Relaxed point defects in ZnMgAs2 (Pca21)

Each is one defect in a periodic cell, named by the atoms that it adds and removes. Nearby atoms may have rearranged, and its site needn't be the most stable one. Unless it was free, the lattice is the bulk crystal's, which may come from another functional.

One Mg vacancy (As24Mg11Zn12, charge -2), relaxed in r2SCAN:
47
Lattice="7.5953 -5.6422 0 0 -5.6422 7.7297 -7.5953 -5.6422 -7.7297" pbc="T T T"
As -7.196 -6.276 -7.057
Mg -1.046 -9.693 -6.564
Mg -4.754 -7.18 -6.585
Zn -0.882 -6.718 -5.009
Zn -4.575 -4.422 -5.025
Zn -0.773 -12.483 -4.896
As 0.726 -9.078 -4.696
As -3.045 -7.887 -4.61
As -0.311 -10.706 -3.172
As -4.196 -6.246 -3.224
As -0.363 -4.972 -3.246
Mg 1.033 -7.214 -2.837
Mg 1.065 -12.943 -2.691
Mg -2.78 -4.02 -2.701
Mg -2.658 -9.68 -2.619
Zn -6.77 -10.065 -1.056
Zn -3.023 -6.898 -1.056
Zn 0.804 -4.37 -1.074
Zn -2.96 -12.512 -1.027
As -0.702 -7.749 -0.978
Zn 4.516 -6.961 -1.005
As -0.689 -13.553 -0.806
As -4.495 -9.096 -0.78
As 2.989 -9.08 -0.776
As 3.1 -3.426 -0.761
As -0.728 -2.213 -0.813
Zn 0.481 -9.908 -0.724
As -3.224 -10.661 0.646
As 0.349 -6.24 0.605
As 0.369 -11.924 0.684
As 4.145 -10.697 0.667
As 4.162 -5.089 0.697
Mg -1.067 -4.034 1.136
Mg 2.73 -12.952 1.16
Mg 2.677 -7.329 1.204
Zn -0.768 -6.975 2.739
Zn 3.005 -4.379 2.841
Zn 2.995 -10.007 2.865
As 0.739 -9.024 2.986
As 4.55 -7.852 3.08
As -3.063 -7.848 3.072
As 0.704 -3.45 3.066
As 3.434 -11.881 4.542
As -0.36 -5.103 4.533
As 3.456 -6.24 4.552
Mg 1.087 -7.339 4.982
Mg 4.891 -9.666 5.066

One Zn vacancy (As24Mg12Zn11, charge -2), loosely relaxed in r2SCAN:
47
Lattice="7.5953 -5.6422 0 0 -5.6422 7.7297 -7.5953 -5.6422 -7.7297" pbc="T T T"
As -7.153 -6.258 -7.045
Mg -1.025 -9.689 -6.502
Mg -4.771 -7.253 -6.533
Zn -0.895 -12.42 -4.937
Zn -0.704 -6.944 -4.862
Zn -4.554 -4.371 -4.936
As 0.731 -9.139 -4.603
As -3.037 -7.869 -4.601
As -0.412 -10.778 -3.188
As -4.213 -6.229 -3.227
As -0.344 -5.075 -3.159
Mg 1.008 -12.889 -2.679
Mg -2.695 -9.679 -2.66
Mg -2.722 -4.006 -2.673
Mg 1.123 -7.484 -2.577
Zn -3.026 -6.752 -1.075
Zn 0.814 -4.34 -1.051
Zn -2.964 -12.538 -1.04
Zn -6.764 -10.047 -1.027
Zn 4.584 -6.955 -1.013
As 3.048 -8.927 -0.87
As -0.817 -7.726 -0.862
As -0.71 -13.575 -0.76
As -4.485 -9.068 -0.794
As -0.667 -2.181 -0.815
As 3.115 -3.42 -0.746
As 4.104 -10.581 0.624
As -3.313 -10.671 0.657
As 0.308 -6.183 0.659
As 4.197 -5.077 0.702
As 0.382 -12.024 0.765
Mg -0.783 -9.742 0.771
Mg 2.78 -12.902 1.14
Mg 2.674 -7.266 1.133
Mg -1.092 -3.95 1.163
Zn 2.91 -10.031 2.797
Zn -0.811 -6.86 2.793
Zn 3.001 -4.378 2.844
As 0.625 -9.072 3.004
As 4.461 -7.888 3.055
As -3.08 -7.821 3.085
As 0.709 -3.405 3.075
As 3.369 -11.862 4.521
As -0.367 -5.048 4.543
As 3.417 -6.269 4.556
Mg 4.845 -9.693 5.041
Mg 1.039 -7.297 4.964

One As vacancy (As23Mg12Zn12, charge +1), loosely relaxed in r2SCAN:
47
Lattice="7.5953 -5.6422 0 0 -5.6422 7.7297 -7.5953 -5.6422 -7.7297" pbc="T T T"
As -7.193 -6.222 -7.074
Mg -4.844 -7.273 -6.619
Mg -0.987 -9.513 -6.426
Zn -0.79 -12.587 -5.057
Zn -4.453 -4.389 -4.892
As -3.17 -7.889 -4.617
As 0.903 -8.902 -4.476
Zn -0.93 -7.165 -4.116
As -0.514 -10.669 -3.408
As -4.25 -6.227 -3.196
As -0.389 -4.978 -3.124
Mg 0.966 -12.908 -2.731
Mg -2.855 -9.688 -2.655
Mg -2.765 -3.933 -2.696
Mg 1.264 -7.008 -2.428
Zn 0.868 -9.724 -1.643
Zn -6.972 -9.932 -1.056
Zn 4.699 -6.776 -1.057
Zn -2.821 -12.56 -1.023
Zn -3.18 -6.966 -1.045
Zn 0.882 -4.315 -1.008
As -0.82 -7.852 -0.926
As -4.612 -9.12 -0.762
As 3.049 -9.07 -0.788
As -0.703 -2.258 -0.746
As -0.465 -13.258 -0.528
As 0.364 -6.281 0.56
As 3.937 -10.838 0.662
As -3.411 -10.715 0.652
As 4.272 -5.047 0.709
Mg -0.984 -9.83 0.865
Mg 2.377 -13.025 1.11
Mg 2.773 -7.254 1.143
Mg -1.188 -4.164 1.144
Zn -0.768 -7.027 2.763
Zn 2.972 -4.469 2.842
Zn 3.016 -10.022 2.863
As 0.63 -9.247 2.867
As -3.131 -7.79 2.979
As 0.692 -3.476 2.993
As 4.536 -7.903 3.056
As 3.561 -11.816 4.548
As -0.324 -5.124 4.491
As 3.427 -6.339 4.557
Mg 1.04 -7.373 4.989
Mg 5.04 -9.573 5.097
As 3.193 -9.062 6.96

One As vacancy (As23Mg12Zn12, charge +3), loosely relaxed in r2SCAN:
47
Lattice="7.5953 -5.6422 0 0 -5.6422 7.7297 -7.5953 -5.6422 -7.7297" pbc="T T T"
Mg -0.969 -9.86 -6.685
Mg -5.05 -7.131 -6.611
Zn -0.766 -12.59 -5.013
Zn -0.807 -6.925 -4.958
Zn -4.573 -4.362 -4.885
Zn -4.555 -9.998 -4.838
As 0.696 -9.104 -4.795
As -3.138 -7.783 -4.717
As -0.421 -10.697 -3.317
As -4.195 -6.223 -3.193
As -0.367 -5.025 -3.096
Mg 1.027 -7.376 -2.756
Mg 1.041 -12.884 -2.689
Mg -2.716 -9.555 -2.679
Mg -2.767 -4.021 -2.632
Zn -6.733 -10.132 -1.083
Zn 0.782 -10.035 -1.111
Zn -2.951 -6.796 -1.087
Zn 1.138 -4.732 -1.146
Zn -2.883 -12.455 -1.035
Zn 4.226 -6.756 -1.002
As -0.678 -13.529 -0.805
As -4.532 -9.073 -0.767
As -0.738 -7.886 -0.798
As 3.072 -8.992 -0.738
As 3.074 -3.365 -0.688
As -0.01 -1.082 0.215
As 0.427 -11.885 0.641
As 4.315 -10.577 0.645
As -3.446 -10.679 0.69
As 0.326 -6.275 0.696
As 4.166 -5.015 0.726
Mg -0.892 -3.814 0.975
Mg 2.821 -12.869 1.143
Mg -1.042 -9.687 1.189
Mg 2.687 -7.268 1.318
Zn 3.066 -9.968 2.8
Zn -0.72 -6.966 2.898
As -3.058 -7.839 3.122
As 0.746 -3.505 3.12
As 0.752 -9.048 3.192
As 4.526 -7.835 3.159
As 3.366 -11.844 4.489
As -0.453 -5.076 4.495
As 3.44 -6.213 4.604
Mg 4.853 -9.611 5.141
Mg 1.1 -7.267 5.294

One As vacancy (As23Mg12Zn12, charge -1), loosely relaxed in r2SCAN:
47
Lattice="7.5953 -5.6422 0 0 -5.6422 7.7297 -7.5953 -5.6422 -7.7297" pbc="T T T"
As -7.201 -6.235 -6.993
Mg -1.048 -9.612 -6.515
Mg -4.797 -7.263 -6.5
Zn -4.563 -4.393 -4.95
Zn -0.741 -12.621 -4.894
As 0.763 -9.073 -4.573
As -2.948 -7.887 -4.618
As -0.431 -10.787 -3.163
As -4.161 -6.264 -3.236
As -0.417 -4.998 -3.187
Mg 1.027 -7.106 -2.769
Mg -2.768 -3.962 -2.756
Mg 1.08 -12.996 -2.651
Mg -2.777 -9.659 -2.564
Zn 0.951 -9.717 -1.501
Zn -2.98 -12.544 -1.073
Zn -6.99 -10.003 -1.072
Zn 4.666 -6.806 -1.058
Zn -3.113 -6.955 -1.025
Zn 0.781 -4.374 -1.045
As 3.14 -9.062 -0.758
As -0.738 -7.904 -0.84
As -0.696 -13.438 -0.707
As -4.66 -9.02 -0.693
As 3.062 -3.402 -0.74
As -0.727 -2.25 -0.685
As -3.369 -10.684 0.637
As 0.36 -6.286 0.618
As 3.996 -10.829 0.712
As 4.201 -5.045 0.677
Mg -0.79 -10.023 0.984
Mg 2.239 -12.843 1.238
Mg 2.754 -7.261 1.173
Mg -1.156 -4.163 1.191
Zn -0.512 -12.489 2.487
Zn -0.827 -6.999 2.772
Zn 3.05 -4.345 2.847
Zn 3.032 -9.971 2.949
As 0.678 -9.082 3.018
As -3.186 -7.787 3.002
As 0.711 -3.487 3.047
As 4.526 -7.865 3.099
As 3.381 -6.251 4.529
As -0.397 -5.153 4.468
As 3.457 -11.838 4.593
Mg 1.017 -7.342 5.05
Mg 5.061 -9.486 5.23

One As vacancy (As23Mg12Zn12, charge -3), loosely relaxed in r2SCAN:
47
Lattice="7.5953 -5.6422 0 0 -5.6422 7.7297 -7.5953 -5.6422 -7.7297" pbc="T T T"
As -7.177 -6.223 -7.027
Mg -1.04 -9.579 -6.575
Mg -4.786 -7.2 -6.479
Zn -0.823 -12.49 -4.918
Zn -4.505 -4.281 -4.905
Zn -4.53 -9.943 -4.83
As 0.777 -9.036 -4.695
As -3.01 -7.817 -4.578
As -0.429 -10.663 -3.268
As -4.204 -6.199 -3.132
As -0.342 -5.08 -3.119
Mg 0.998 -12.928 -2.689
Mg 1.059 -7.306 -2.707
Mg -2.673 -3.962 -2.679
Mg -2.742 -9.567 -2.54
Zn 1.148 -10.414 -1.224
Zn -6.897 -10.093 -1.129
As -0.831 -13.659 -0.952
Zn -2.994 -12.503 -0.987
Zn 4.666 -6.866 -0.991
Zn 0.805 -4.397 -1.003
Zn -3.049 -6.941 -0.936
As -0.717 -7.95 -0.831
As -0.655 -2.212 -0.758
As -4.662 -8.981 -0.692
As 3.174 -8.98 -0.737
As 3.057 -3.41 -0.684
Mg 1.484 -12.488 0.513
As 0.325 -6.301 0.646
As 4.003 -10.781 0.737
As -3.321 -10.636 0.682
As 4.188 -5.043 0.743
Mg -0.651 -10.083 0.945
Mg 2.727 -7.249 1.191
Mg -1.148 -4.103 1.167
Zn -0.67 -12.414 2.516
Zn -0.768 -7.026 2.793
Zn 3.03 -10.062 2.954
As 0.715 -3.434 3.033
As 0.733 -9.123 3.091
As 4.495 -7.858 3.112
As -3.064 -7.819 3.096
As -0.375 -5.144 4.419
As 3.474 -11.877 4.622
As 3.442 -6.218 4.591
Mg 1.076 -7.305 5.018
Mg 5.027 -9.554 5.222

One As vacancy (As23Mg12Zn12, charge +2, atomic moments summing to 0.6 μB), relaxed in r2SCAN:
47
Lattice="7.5953 -5.6422 0 0 -5.6422 7.7297 -7.5953 -5.6422 -7.7297" pbc="T T T"
Mg -0.957 -9.883 -6.72
Mg -5.017 -7.163 -6.61
Zn -0.757 -12.588 -5.009
Zn -0.804 -6.923 -4.958
Zn -4.588 -4.367 -4.887
As 0.675 -9.113 -4.797
As -3.128 -7.797 -4.706
As -0.405 -10.704 -3.281
As -4.192 -6.23 -3.188
As -0.36 -5.027 -3.087
Mg 1.013 -7.388 -2.762
Mg 1.048 -12.903 -2.699
Mg -2.721 -9.576 -2.689
Mg -2.769 -4.029 -2.646
Zn -6.716 -10.126 -1.113
Zn 0.789 -10.041 -1.1
Zn -2.958 -6.794 -1.072
Zn 1.127 -4.72 -1.132
Zn -2.894 -12.451 -1.028
Zn 4.141 -6.733 -1.018
As -0.676 -13.519 -0.805
As -4.515 -9.061 -0.759
As 3.074 -8.996 -0.751
As -0.731 -7.875 -0.786
As 3.102 -3.377 -0.705
As 0.07 -1.063 0.241
As 0.43 -11.879 0.647
As -3.438 -10.688 0.7
As 4.324 -10.569 0.656
As 0.336 -6.261 0.707
As 4.166 -5.034 0.738
Mg -0.866 -3.792 0.966
Mg 2.822 -12.865 1.152
Mg -1.042 -9.679 1.193
Mg 2.681 -7.284 1.322
Zn 3.038 -9.957 2.797
Zn -0.744 -6.926 2.9
Zn 3.019 -4.367 2.894
As -3.063 -7.846 3.12
As 0.731 -3.486 3.106
As 0.726 -9.033 3.185
As 4.526 -7.834 3.153
As 3.342 -11.846 4.464
As -0.434 -5.067 4.525
As 3.436 -6.221 4.607
Mg 4.851 -9.623 5.109
Mg 1.093 -7.26 5.288

One As vacancy (As23Mg12Zn12, charge -2, atomic moments summing to 0.5 μB), loosely relaxed in r2SCAN:
47
Lattice="7.5953 -5.6422 0 0 -5.6422 7.7297 -7.5953 -5.6422 -7.7297" pbc="T T T"
As -7.177 -6.243 -7.04
Mg -1.011 -9.602 -6.585
Mg -4.784 -7.228 -6.499
Zn -0.778 -12.525 -4.916
Zn -4.509 -4.282 -4.915
Zn -4.542 -9.977 -4.847
As 0.777 -9.019 -4.675
As -3.004 -7.848 -4.594
As -0.41 -10.658 -3.249
As -4.172 -6.206 -3.19
As -0.348 -5.077 -3.133
Mg 1.035 -12.914 -2.734
Mg 1.097 -7.266 -2.69
Mg -2.678 -3.943 -2.719
Mg -2.763 -9.599 -2.548
Zn 0.938 -10.092 -1.176
Zn -6.907 -10.083 -1.146
Zn -2.969 -12.491 -1.014
Zn -3.074 -6.96 -0.987
Zn 4.668 -6.84 -1.013
Zn 0.833 -4.404 -1.002
As -0.754 -13.579 -0.9
As 3.16 -9.044 -0.758
As -0.716 -7.951 -0.826
As -4.681 -8.986 -0.696
As 3.093 -3.411 -0.709
As -0.699 -2.264 -0.711
Mg 1.49 -12.444 0.56
As 0.356 -6.318 0.638
As 3.937 -10.859 0.73
As -3.365 -10.635 0.664
As 4.213 -5.048 0.729
Mg -0.738 -10.056 1.057
Mg 2.756 -7.284 1.174
Mg -1.185 -4.189 1.174
Zn -0.65 -12.467 2.635
Zn -0.758 -7.051 2.804
Zn 3.063 -10.024 2.967
As -3.08 -7.799 3.047
As 0.709 -3.462 3.01
As 0.753 -9.113 3.112
As 4.527 -7.855 3.109
As -0.375 -5.154 4.418
As 3.502 -11.87 4.612
As 3.43 -6.234 4.571
Mg 1.063 -7.319 5.066
Mg 5.068 -9.522 5.219

One interstitial Mg atom (As24Mg13Zn12, charge +2), relaxed in r2SCAN:
49
Lattice="7.5953 -5.6422 0 0 -5.6422 7.7297 -7.5953 -5.6422 -7.7297" pbc="T T T"
As -7.148 -6.253 -7.118
Mg -4.754 -7.34 -6.755
Mg -1.027 -9.701 -6.667
Zn -0.711 -12.556 -5.006
Zn -0.889 -6.786 -4.928
As 0.689 -8.987 -4.665
As -3.084 -7.905 -4.714
As -0.348 -4.964 -3.289
As -0.459 -10.752 -3.239
As -3.98 -6.269 -3.171
Zn 1.945 -10.16 -2.867
Mg 1.175 -13.03 -2.759
Mg 1.038 -7.127 -2.738
Mg -2.631 -3.896 -2.711
Mg -2.827 -9.663 -2.611
Zn -2.916 -12.625 -1.321
Zn 4.714 -6.742 -1.2
Zn -6.776 -10.054 -1.1
Zn 0.822 -4.352 -1.131
Zn -3.056 -6.994 -0.981
As -0.639 -13.514 -0.885
As 3.009 -9.061 -0.883
As -0.733 -7.807 -0.865
As -0.672 -2.192 -0.886
Zn 0.535 -9.97 -0.799
As -4.58 -9.049 -0.644
As -3.2 -10.84 0.364
As 4.169 -10.685 0.541
As 0.384 -6.191 0.573
As 4.192 -5.022 0.554
As 0.287 -11.902 0.696
Mg 2.735 -7.206 1.061
Mg -1.067 -3.974 1.068
Mg 2.688 -12.751 1.228
Mg -1.165 -9.502 1.268
Mg -4.489 -9.968 2.351
Zn 3.043 -9.972 2.704
Zn 3.013 -4.399 2.714
Zn -0.712 -6.804 2.751
As 4.566 -7.839 2.891
As 0.769 -9.012 2.972
As -2.976 -7.815 2.99
As 0.754 -3.421 2.961
As 3.451 -11.841 4.413
As 3.44 -6.251 4.367
As -0.298 -5.023 4.48
Mg 4.935 -9.629 4.876
Mg 1.112 -7.281 4.955
As 3.13 -9.078 6.761

One interstitial Zn atom (As24Mg12Zn13, charge +2), relaxed in r2SCAN:
49
Lattice="7.5953 -5.6422 0 0 -5.6422 7.7297 -7.5953 -5.6422 -7.7297" pbc="T T T"
As -7.184 -6.262 -7.145
Mg -1.059 -9.731 -6.686
Mg -4.858 -7.347 -6.624
Zn -0.729 -12.548 -5.025
Zn -0.955 -6.662 -5.025
As 0.685 -8.978 -4.727
As -3.065 -7.895 -4.698
As -0.382 -10.749 -3.262
As -0.347 -4.961 -3.302
Zn 2.101 -10.213 -3.052
As -4.019 -6.47 -3.016
Mg 1.03 -7.135 -2.806
Mg -2.693 -4.02 -2.825
Mg 1.099 -13.064 -2.749
Mg -2.747 -9.628 -2.639
Zn -2.992 -12.609 -1.165
Zn 4.654 -6.782 -1.215
Zn -6.736 -10.054 -1.089
Zn 0.801 -4.333 -1.121
As -0.683 -13.515 -0.855
Zn 0.632 -9.983 -0.9
As 3.031 -9.061 -0.937
As -0.672 -7.826 -0.881
Zn -2.959 -7.004 -0.894
As -0.711 -2.186 -0.913
As -4.496 -9.093 -0.631
As 4.188 -10.645 0.543
As 0.329 -11.889 0.646
As -3.274 -10.86 0.634
As 0.408 -6.201 0.57
As 4.168 -5.054 0.571
Mg 2.743 -7.255 1.07
Mg -1.051 -3.971 1.052
Mg 2.712 -12.712 1.178
Mg -1.103 -9.527 1.209
Zn -4.634 -9.67 2.21
Zn 3.054 -9.948 2.709
Zn -0.707 -6.796 2.739
Zn 3.016 -4.418 2.737
As 0.742 -3.43 2.949
As 0.772 -8.993 2.974
As -2.998 -7.806 2.997
As 4.56 -7.809 2.962
As 3.429 -11.829 4.396
As 3.467 -6.216 4.456
As -0.317 -5.017 4.491
Mg 4.907 -9.619 4.931
Mg 1.112 -7.261 4.968
As 3.099 -9.064 6.833

One interstitial Zn atom (As24Mg12Zn13, charge -2), loosely relaxed in r2SCAN:
49
Lattice="7.5953 -5.6422 0 0 -5.6422 7.7297 -7.5953 -5.6422 -7.7297" pbc="T T T"
Mg -4.694 -7.193 -6.887
As -7.126 -6.325 -6.82
Mg -0.996 -9.758 -6.196
Zn -0.797 -6.891 -5.012
Zn -0.907 -12.69 -4.863
As 1.101 -8.597 -4.935
As -3.188 -7.809 -4.787
Zn 1.285 -11.008 -4.681
As -0.456 -5.175 -3.253
As -4.201 -6.184 -3.248
As -0.741 -10.865 -3.068
Mg -2.93 -9.481 -2.776
Mg 1.091 -7.282 -2.732
Mg -2.643 -3.857 -2.583
Mg 0.922 -13.032 -2.506
Zn -2.386 -12.017 -1.546
Zn 0.635 -10.003 -1.171
Zn 0.756 -4.516 -1.095
Zn -3.088 -6.859 -1.035
Zn 4.663 -6.8 -1.049
As -0.953 -2.516 -1.024
As 2.907 -9.094 -0.853
As -0.803 -7.813 -0.857
Zn -6.864 -10.116 -0.822
As -4.623 -8.991 -0.83
As 2.99 -3.538 -0.843
As -0.876 -13.732 -0.63
As -3.323 -10.632 0.434
As 0.259 -11.846 0.497
As 4.021 -10.696 0.642
As 0.292 -6.269 0.697
As 4.126 -5.087 0.706
Mg -1.039 -9.582 1.118
Mg 2.674 -7.304 1.07
Mg -1.143 -4.029 1.088
Mg 2.595 -12.898 1.185
Zn -4.14 -9.849 2.696
Zn 2.857 -4.415 2.789
Zn 2.974 -10.055 2.873
Zn -0.653 -6.907 2.937
As -2.956 -7.714 3.007
As 0.687 -9.141 3.098
As 4.38 -7.87 3.07
As 0.573 -3.491 3.152
As 3.265 -6.261 4.53
As 3.479 -11.852 4.552
As -0.384 -5.118 4.704
Mg 4.879 -9.582 5.102
Mg 1.003 -7.42 5.181

One interstitial Zn atom (As24Mg12Zn13, charge -4), loosely relaxed in r2SCAN:
49
Lattice="7.5953 -5.6422 0 0 -5.6422 7.7297 -7.5953 -5.6422 -7.7297" pbc="T T T"
As -7.148 -6.323 -6.939
Mg -4.497 -7.198 -6.832
Mg -1.21 -9.867 -6.374
As 1.04 -8.954 -5.211
Zn -4.462 -4.448 -4.985
Zn -0.829 -12.497 -4.75
As -3.07 -7.932 -4.636
As -4.241 -6.216 -3.312
Mg 0.914 -7.365 -3.187
As -0.367 -5.067 -3.216
As -0.505 -10.777 -2.909
Mg -2.722 -4.109 -2.642
Mg 0.878 -12.999 -2.527
Mg -2.77 -9.511 -2.515
Zn -2.097 -11.844 -1.263
As -4.954 -8.715 -1.26
Zn -3.009 -6.782 -1.188
Zn -6.877 -10.283 -1.05
Zn 0.856 -10.021 -1.004
As -0.698 -7.844 -1.024
Zn 0.704 -4.461 -1.03
As -1.326 -14.084 -0.857
Zn 4.56 -6.959 -0.875
As 3.152 -9.116 -0.709
As 2.917 -3.589 -0.741
As -0.733 -2.247 -0.702
Zn 0.741 -13.65 0.268
As 0.303 -6.35 0.647
As 4.296 -10.793 0.709
As -3.014 -10.631 0.805
As 3.946 -5.196 0.803
As 0.761 -11.422 1.025
Mg -0.84 -9.279 1.217
Mg -4.436 -7.742 1.178
Mg -1.022 -4.059 1.22
Mg 2.632 -7.458 1.314
Zn -1.392 -11.917 2.199
Zn 2.529 -10.704 2.599
Zn -0.682 -6.921 2.876
Zn 2.914 -4.4 3.004
As 0.633 -3.429 3.117
As 4.504 -7.795 3.162
As 0.869 -8.935 3.316
As -2.914 -7.888 3.271
As -0.471 -5.13 4.498
As 3.389 -11.964 4.628
As 3.484 -6.187 4.711
Mg 4.75 -9.64 5.08
Mg 1.134 -7.228 5.251

One interstitial Zn atom (As24Mg12Zn13, charge +1, atomic moments summing to 0.5 μB), relaxed in r2SCAN:
49
Lattice="7.5953 -5.6422 0 0 -5.6422 7.7297 -7.5953 -5.6422 -7.7297" pbc="T T T"
As -7.217 -6.25 -7.175
Mg -1.091 -9.699 -6.679
Mg -4.875 -7.296 -6.646
Zn -0.724 -12.524 -5.026
Zn -0.9 -6.761 -5.01
As 0.71 -8.918 -4.847
As -3.098 -7.876 -4.733
As -0.357 -10.674 -3.313
As -0.369 -4.985 -3.304
Zn 2.119 -10.136 -3.02
As -4.024 -6.463 -2.995
Mg 1.086 -13.018 -2.762
Mg 1.036 -7.17 -2.823
Mg -2.713 -3.994 -2.81
Mg -2.739 -9.614 -2.716
Zn -2.998 -12.583 -1.159
Zn 4.583 -6.85 -1.182
Zn -6.76 -10.008 -1.082
Zn 0.787 -4.339 -1.136
As -0.698 -13.494 -0.875
Zn 0.643 -9.968 -0.917
As 3.069 -9.096 -0.858
As -0.656 -7.822 -0.858
Zn -2.94 -7.001 -0.886
As -0.741 -2.203 -0.923
As -4.475 -9.085 -0.762
As 0.326 -11.874 0.621
As -3.35 -10.783 0.596
As 4.206 -10.726 0.631
As 0.446 -6.2 0.581
As 4.157 -5.053 0.557
Mg 2.682 -12.848 1.136
Mg 2.761 -7.266 1.113
Mg -1.05 -3.993 1.061
Mg -1.104 -9.583 1.194
Zn -4.479 -9.771 2.471
Zn 3.04 -9.976 2.727
Zn -0.698 -6.791 2.731
Zn 3.02 -4.396 2.721
As 0.762 -9.005 2.98
As -2.984 -7.768 2.974
As 4.576 -7.819 2.991
As 0.736 -3.413 2.955
As 3.435 -11.84 4.409
As 3.463 -6.208 4.448
As -0.32 -5.012 4.484
Mg 4.901 -9.638 4.95
Mg 1.102 -7.255 4.974
As 3.081 -9.05 6.833

One interstitial Zn atom (As24Mg12Zn13, charge -1, atomic moments summing to 0.5 μB), loosely relaxed in r2SCAN:
49
Lattice="7.5953 -5.6422 0 0 -5.6422 7.7297 -7.5953 -5.6422 -7.7297" pbc="T T T"
Mg -4.729 -7.183 -6.908
As -7.209 -6.317 -6.929
Mg -1.092 -9.76 -6.236
As 1.062 -8.659 -5.078
Zn -0.853 -6.856 -4.978
Zn -0.874 -12.665 -4.823
As -3.199 -7.792 -4.821
Zn 1.261 -11.041 -4.585
As -4.2 -6.182 -3.268
As -0.418 -5.129 -3.2
As -0.717 -10.841 -3.011
Mg -2.941 -9.484 -2.822
Mg 1.061 -7.365 -2.82
Mg -2.652 -3.869 -2.608
Mg 0.912 -13.042 -2.443
Zn -2.393 -12.004 -1.537
Zn 0.673 -9.992 -1.11
Zn -3.068 -6.881 -1.052
Zn 4.601 -6.862 -1.06
Zn 0.799 -4.528 -1.066
Zn -6.894 -10.043 -0.87
As -4.615 -8.976 -0.869
As -0.771 -7.818 -0.865
As 2.972 -9.096 -0.832
As 3.003 -3.531 -0.844
As -0.833 -2.37 -0.846
As -0.909 -13.686 -0.571
As -3.359 -10.627 0.421
As 0.272 -11.831 0.559
As 4.079 -10.715 0.645
As 0.324 -6.29 0.692
As 4.108 -5.101 0.687
Mg -1.074 -9.576 1.121
Mg 2.691 -7.325 1.108
Mg 2.631 -12.905 1.163
Mg -1.103 -4.081 1.151
Zn -4.177 -9.865 2.667
Zn 2.854 -4.435 2.77
Zn 2.977 -10.059 2.855
Zn -0.667 -6.896 2.909
As -2.957 -7.749 3.029
As 0.685 -9.127 3.088
As 4.418 -7.864 3.079
As 0.604 -3.47 3.174
As 3.438 -11.883 4.532
As 3.29 -6.252 4.52
As -0.398 -5.117 4.679
Mg 4.861 -9.611 5.088
Mg 1.031 -7.408 5.139

One interstitial Zn atom (As24Mg12Zn13, charge -3, atomic moments summing to 0.5 μB), relaxed in r2SCAN:
49
Lattice="7.5953 -5.6422 0 0 -5.6422 7.7297 -7.5953 -5.6422 -7.7297" pbc="T T T"
As -7.135 -6.324 -6.969
Mg -4.534 -7.228 -6.912
Mg -1.219 -9.899 -6.361
As 0.994 -8.955 -5.181
Zn -4.513 -4.485 -4.994
Zn -0.766 -12.501 -4.749
As -3.095 -7.896 -4.718
As -4.246 -6.27 -3.288
As -0.38 -5.067 -3.217
Mg 0.929 -7.356 -3.146
As -0.441 -10.782 -2.924
Mg -2.731 -9.506 -2.64
Mg -2.744 -4.151 -2.615
Mg 0.937 -13.018 -2.475
Zn -2.053 -11.843 -1.317
Zn -6.956 -10.246 -1.053
Zn -3.033 -6.829 -1.13
Zn 0.828 -9.968 -0.979
As -4.759 -8.866 -0.999
As -0.706 -7.833 -0.994
Zn 0.682 -4.45 -1.023
As -1.323 -14.091 -0.859
Zn 4.557 -6.968 -0.902
As 2.923 -3.614 -0.805
As 3.143 -9.107 -0.708
As -0.732 -2.24 -0.721
Zn 0.717 -13.661 0.297
As 4.306 -10.758 0.71
As -3.096 -10.646 0.706
As 0.303 -6.333 0.661
As 3.954 -5.189 0.76
As 0.748 -11.412 1.019
Mg -0.923 -9.273 1.232
Mg 3.051 -13.143 1.31
Mg 2.64 -7.442 1.3
Mg -1.005 -4.018 1.253
Zn -1.341 -11.946 2.278
Zn 2.527 -10.621 2.627
Zn -0.697 -6.917 2.868
Zn 2.906 -4.464 2.939
As 4.55 -7.776 3.132
As 0.678 -3.423 3.165
As 0.845 -8.928 3.317
As -2.915 -7.946 3.251
As -0.461 -5.136 4.491
As 3.406 -11.982 4.592
As 3.503 -6.19 4.673
Mg 4.746 -9.657 5.014
Mg 1.151 -7.217 5.245

One interstitial As atom (As25Mg12Zn12, charge +1), loosely relaxed in r2SCAN:
49
Lattice="7.5953 -5.6422 0 0 -5.6422 7.7297 -7.5953 -5.6422 -7.7297" pbc="T T T"
As 0.032 -11.584 -7.22
Mg -1.205 -9.245 -6.532
Mg -4.528 -8.182 -6.502
As -5.501 -5.996 -6.076
Zn -0.831 -12.395 -4.955
Zn -0.741 -6.758 -4.789
As 0.633 -8.87 -4.563
As -2.903 -7.885 -4.49
Zn -4.745 -4.223 -4.477
As -0.354 -10.643 -3.183
As -4.052 -6.243 -3.09
As -0.336 -4.95 -3.145
Mg 1.136 -12.828 -2.805
Mg -2.741 -9.744 -2.634
Mg 1.031 -7.19 -2.575
Mg -2.655 -3.943 -2.617
Zn -6.931 -9.788 -1.151
Zn -3.069 -12.595 -1.14
Zn 4.585 -6.941 -1.102
Zn 0.762 -9.958 -0.986
Zn -2.971 -6.885 -0.979
Zn 0.838 -4.403 -1.01
As -0.735 -13.34 -0.907
As -4.58 -9.002 -0.853
As -0.678 -2.222 -0.899
As 3.083 -9.077 -0.784
As -0.742 -7.868 -0.699
As -3.541 -10.783 0.421
As 4.204 -5.05 0.606
As 0.318 -11.815 0.688
As 4.187 -10.701 0.68
As 0.412 -6.227 0.691
Mg -1.052 -3.978 1.139
Mg 2.674 -12.931 1.164
Mg 2.757 -7.309 1.151
Mg -1.193 -9.66 1.264
Zn 2.974 -10.064 2.778
Zn -0.799 -6.86 2.797
Zn 2.964 -4.582 2.863
As 0.726 -9.039 3.036
As -3.082 -7.891 3.017
As 4.579 -7.902 2.978
As 0.797 -3.318 2.952
As 3.456 -6.328 4.442
As -0.239 -4.999 4.414
As 3.441 -11.905 4.482
Mg 4.984 -9.757 4.854
Mg 1.095 -7.269 4.964
As 3.155 -9.185 6.655
